Relaxed structures: Fe6In2SnPb3

Hydrostatic pressure was applied to Fe6In2SnPb3. The atoms and the lattice relaxed at each pressure.

Fe6In2SnPb3 (Imm2), spin-polarized, not the ground state, relaxed in r2SCAN+rVV10:
{"group": "Imm2", "cell": {"a": 5.368, "b": 9.211, "c": 9.312}, "sites": [["Fe", "4d", 0, 0.2522, 0.503], ["Fe", "8e", 0.2461, 0.2527, 0.7486], ["In", "4d", 0, 0.2499, 0.9999], ["Pb", "2a", 0, 0, 0.3312], ["Pb", "2a", 0, 0, 0.6662], ["Pb", "2b", 0, 0.5, 0.3358], ["Sn", "2b", 0, 0.5, 0.6669]]}

Fe6In2SnPb3 (Imm2), at 3 GPa, spin-polarized, not the ground state, relaxed in r2SCAN:
{"group": "Imm2", "cell": {"a": 5.337, "b": 9.134, "c": 9.253}, "sites": [["Fe", "4d", 0, 0.2523, 0.5027], ["Fe", "8e", 0.2458, 0.2526, 0.7487], ["In", "4d", 0, 0.2499, 0.0001], ["Pb", "2a", 0, 0, 0.3311], ["Pb", "2a", 0, 0, 0.666], ["Pb", "2b", 0, 0.5, 0.3356], ["Sn", "2b", 0, 0.5, 0.6669]]}

Fe6In2SnPb3 (Imm2), at 3 GPa, spin-polarized, not the ground state, relaxed in PBEsol:
{"group": "Imm2", "cell": {"a": 5.246, "b": 8.857, "c": 9.088}, "sites": [["Fe", "4d", 0, 0.2525, 0.5033], ["Fe", "8e", 0.245, 0.2526, 0.7484], ["In", "4d", 0, 0.2493, 0.0001], ["Pb", "2a", 0, 0, 0.3312], ["Pb", "2a", 0, 0, 0.6659], ["Pb", "2b", 0, 0.5, 0.3353], ["Sn", "2b", 0, 0.5, 0.6673]]}

Fe6In2SnPb3 (Imm2), at 3 GPa, spin-polarized, not the ground state, relaxed in r2SCAN+rVV10:
{"group": "Imm2", "cell": {"a": 5.312, "b": 9.075, "c": 9.208}, "sites": [["Fe", "4d", 0, 0.2478, 0.4975], ["Fe", "8e", 0.2459, 0.2475, 0.2512], ["In", "4d", 0, 0.2501, 0.9999], ["Pb", "2a", 0, 0, 0.6645], ["Pb", "2b", 0, 0.5, 0.334], ["Pb", "2b", 0, 0.5, 0.6689], ["Sn", "2a", 0, 0, 0.3331]]}

Fe6In2SnPb3 (Imm2), at 6 GPa, spin-polarized, not the ground state, relaxed in r2SCAN:
{"group": "Imm2", "cell": {"a": 5.286, "b": 9.017, "c": 9.163}, "sites": [["Fe", "4d", 0, 0.2522, 0.5026], ["Fe", "8e", 0.2464, 0.2524, 0.7487], ["In", "4d", 0, 0.2498, 0.9999], ["Pb", "2a", 0, 0, 0.3312], ["Pb", "2a", 0, 0, 0.666], ["Pb", "2b", 0, 0.5, 0.3357], ["Sn", "2b", 0, 0.5, 0.6671]]}

Fe6In2SnPb3 (Imm2), at 6 GPa, spin-polarized, not the ground state, relaxed in PBEsol:
{"group": "Imm2", "cell": {"a": 5.206, "b": 8.777, "c": 9.019}, "sites": [["Fe", "4d", 0, 0.2524, 0.5028], ["Fe", "8e", 0.2457, 0.2525, 0.7486], ["In", "4d", 0, 0.2496, 0.0001], ["Pb", "2a", 0, 0, 0.3313], ["Pb", "2a", 0, 0, 0.6659], ["Pb", "2b", 0, 0.5, 0.3352], ["Sn", "2b", 0, 0.5, 0.6672]]}

Fe6In2SnPb3 (Imm2), at 6 GPa, spin-polarized, not the ground state, relaxed in r2SCAN+rVV10:
{"group": "Imm2", "cell": {"a": 5.263, "b": 8.965, "c": 9.126}, "sites": [["Fe", "4d", 0, 0.2522, 0.5026], ["Fe", "8e", 0.2468, 0.2523, 0.7487], ["In", "4d", 0, 0.2498, 0.9998], ["Pb", "2a", 0, 0, 0.3314], ["Pb", "2a", 0, 0, 0.6661], ["Pb", "2b", 0, 0.5, 0.3357], ["Sn", "2b", 0, 0.5, 0.6672]]}

Fe6In2SnPb3 (Imm2), at 9 GPa, spin-polarized, not the ground state, relaxed in r2SCAN:
{"group": "Imm2", "cell": {"a": 5.243, "b": 8.918, "c": 9.088}, "sites": [["Fe", "4d", 0, 0.2522, 0.5024], ["Fe", "8e", 0.2461, 0.2523, 0.7489], ["In", "4d", 0, 0.2501, 0.0002], ["Pb", "2a", 0, 0, 0.3311], ["Pb", "2a", 0, 0, 0.6658], ["Pb", "2b", 0, 0.5, 0.3354], ["Sn", "2b", 0, 0.5, 0.6671]]}

Fe6In2SnPb3 (Imm2), at 9 GPa, spin-polarized, not the ground state, relaxed in PBEsol:
{"group": "Imm2", "cell": {"a": 5.173, "b": 8.705, "c": 8.96}, "sites": [["Fe", "4d", 0, 0.2524, 0.5026], ["Fe", "8e", 0.2462, 0.2524, 0.7488], ["In", "4d", 0, 0.2496, 0], ["Pb", "2a", 0, 0, 0.3313], ["Pb", "2a", 0, 0, 0.6659], ["Pb", "2b", 0, 0.5, 0.3352], ["Sn", "2b", 0, 0.5, 0.6672]]}

Fe6In2SnPb3 (Imm2), at 9 GPa, spin-polarized, not the ground state, relaxed in r2SCAN+rVV10:
{"group": "Imm2", "cell": {"a": 5.224, "b": 8.874, "c": 9.053}, "sites": [["Fe", "4d", 0, 0.2478, 0.4976], ["Fe", "8e", 0.2463, 0.2478, 0.2511], ["In", "4d", 0, 0.2502, 0.9999], ["Pb", "2a", 0, 0, 0.6646], ["Pb", "2b", 0, 0.5, 0.3341], ["Pb", "2b", 0, 0.5, 0.6688], ["Sn", "2a", 0, 0, 0.3328]]}
